Relaxed structures: I4/mmm K2MgH4(001) on Pm-3m BaSnO3(100)

1 cell of K2MgH4(001) on 1 of BaSnO3(100), with [100] along [010]; the film is strained by +3.4% and +3.4% in the plane and −1.3% along its normal. The learned potential PET-MAD placed the film on the substrate, for up to three pairs of terminations. DFT then relaxed up to 6 Å on each side of the interface, with the rest of the substrate held and the rest of the film rigid, and the same atoms of each slab alone.

The interface (5 Ba, 12 H, 6 K, 3 Mg, 15 O and 5 Sn atoms), relaxed in r2SCAN+rVV10:
46
Lattice="4.1233 0 0 0 4.1233 0 0 0 51.2" pbc="T T F"
O 2.059 2.06 6.84
Ba 0.001 4.122 6.965
O 0 2.06 8.901
Sn 2.061 2.059 8.879
O 2.062 4.122 8.901
O 2.061 2.062 10.95
Ba 4.121 4.12 10.979
O 2.062 0 13.013
O 0 2.062 13.013
Sn 2.062 2.062 13.013
Ba 0 0 15.075
O 2.062 2.062 15.075
O 2.062 0 17.137
O 0 2.062 17.137
Sn 2.062 2.062 17.137
Ba 0 0 19.198
O 2.062 2.062 19.198
O 2.062 0 21.259
O 0.001 2.062 21.259
Sn 2.062 2.062 21.254
Ba 0.001 0 23.321
O 2.063 2.062 23.314
O 2.063 0 25.374
O 0.002 2.062 25.374
Sn 2.063 2.062 25.358
K 0.002 0 27.191
H 2.064 2.062 27.276
H 2.065 0 29.232
H 0.003 2.062 29.232
Mg 2.065 2.062 29.278
K 0.004 0 31.109
H 2.065 2.062 31.225
H 0.006 0.001 33.878
K 2.069 2.061 33.943
H 0.01 2.062 35.85
Mg 0.008 4.122 35.851
H 2.07 4.121 35.851
H 0.006 0.001 37.824
K 2.069 2.061 37.758
H 2.068 2.062 40.483
K 0.002 4.12 40.567
H 0.003 2.063 42.436
H 2.071 4.122 42.435
Mg 2.067 2.06 42.45
K 0.004 4.118 44.34
H 2.063 2.057 44.408

The strained slab of I4/mmm K2MgH4(001) alone (12 H, 6 K and 3 Mg atoms), relaxed in r2SCAN+rVV10:
21
Lattice="4.1233 0 0 0 4.1233 0 0 0 30.24" pbc="T T F"
H 2.074 2.061 6.565
K 0.014 4.12 6.635
H 2.079 0.005 8.535
H 0.015 2.066 8.535
Mg 2.078 2.062 8.519
K 0.014 0.003 10.401
H 2.078 2.066 10.488
H 0.016 4.122 13.145
K 2.079 2.059 13.21
H 0.02 2.059 15.116
Mg 0.018 4.12 15.117
H 2.08 4.119 15.118
K 2.079 2.059 17.024
H 0.016 4.122 17.09
H 2.078 2.06 19.749
K 0.012 4.118 19.834
H 0.013 2.061 21.702
Mg 2.077 2.058 21.717
H 2.081 4.12 21.702
K 0.014 4.116 23.607
H 2.074 2.055 23.675

The interface (5 Ba, 12 H, 6 K, 3 Mg, 15 O and 5 Sn atoms), relaxed in r2SCAN+rVV10:
46
Lattice="4.1233 0 0 0 4.1233 0 0 0 51.84" pbc="T T F"
Sn 2.06 2.06 6.836
O 4.122 2.059 6.817
O 2.064 4.122 6.817
Ba 4.122 4.12 8.808
O 2.062 2.061 8.862
O 0.001 2.061 10.918
Sn 2.062 2.06 10.924
O 2.064 4.122 10.919
Ba 0 0 12.978
O 2.062 2.062 12.978
O 2.062 0 15.04
O 0 2.062 15.04
Sn 2.062 2.062 15.04
Ba 0 0 17.102
O 2.062 2.062 17.102
O 2.062 0 19.163
O 0 2.062 19.163
Sn 2.062 2.062 19.163
Ba 0 0 21.2
O 2.062 2.062 21.222
O 2.062 0 23.265
O 0 2.062 23.265
Sn 2.062 2.062 23.296
Ba 0.001 0.001 25.19
O 2.062 2.062 25.343
H 0.003 0.003 27.952
K 2.065 2.064 27.993
Mg 0.004 0.003 29.918
H 2.065 0.003 29.91
H 0.004 2.065 29.91
K 2.066 2.065 31.803
H 0.004 0.003 31.888
K 0.006 0.004 34.621
H 2.066 2.067 34.556
H 2.07 0.005 36.528
H 0.006 2.064 36.529
Mg 2.068 2.065 36.529
K 0.006 0.004 38.436
H 2.066 2.067 38.502
H 0.005 0.005 41.16
K 2.062 2.063 41.245
Mg 0.004 0.003 43.128
H 2.063 0.007 43.114
H 0.008 2.066 43.113
K 2.064 2.061 45.018
H 0 0 45.086
